Relaxed structures: AlP/GaP on AlAs0.6875P0.3125(110)

Each layer is strained to the substrate's lattice, and an alloy is one quasirandom cell.

Bulk AlP, strained in its (110) plane (AlP), relaxed in r2SCAN+rVV10:
{"group": "Imm2", "cell": {"a": 3.809, "b": 3.961, "c": 5.602}, "sites": [["Al", "2b", 0, 0.5, 0.2525], ["P", "2a", 0, 0, 0.4975]]}

Bulk GaP, strained in its (110) plane (GaP), relaxed in r2SCAN+rVV10:
{"group": "Imm2", "cell": {"a": 3.79, "b": 3.961, "c": 5.602}, "sites": [["Ga", "2b", 0, 0.5, 0.2526], ["P", "2a", 0, 0, 0.4974]]}

A superlattice of the two layers (8 Al, 8 Ga and 16 P atoms), relaxed in r2SCAN:
32
Lattice="3.9612 0 0 0 5.602 0 0 0 30.3976" pbc="T T T"
P 1.981 4.218 0.96
Al 0 5.588 0.958
P 0 1.418 2.86
Al 1.981 2.79 2.86
P 1.981 4.221 4.762
Al 0 5.593 4.763
P 0 1.421 6.666
Al 1.981 2.793 6.666
P 1.981 4.222 8.569
Al 0 5.594 8.569
P 0 1.42 10.473
Al 1.981 2.792 10.472
P 1.981 4.219 12.376
Al 0 5.591 12.375
P 0 1.417 14.276
Al 1.981 2.787 14.277
P 1.981 4.214 16.175
Ga 0 5.588 16.179
P 0 1.412 18.076
Ga 1.981 2.785 18.074
P 1.981 4.209 19.972
Ga 0 5.582 19.971
P 0 1.407 21.868
Ga 1.981 2.781 21.868
P 1.981 4.209 23.765
Ga 0 5.581 23.765
P 0 1.408 25.661
Ga 1.981 2.781 25.662
P 1.981 4.212 27.557
Ga 0 5.585 27.559
P 0 1.413 29.458
Ga 1.981 2.787 29.454
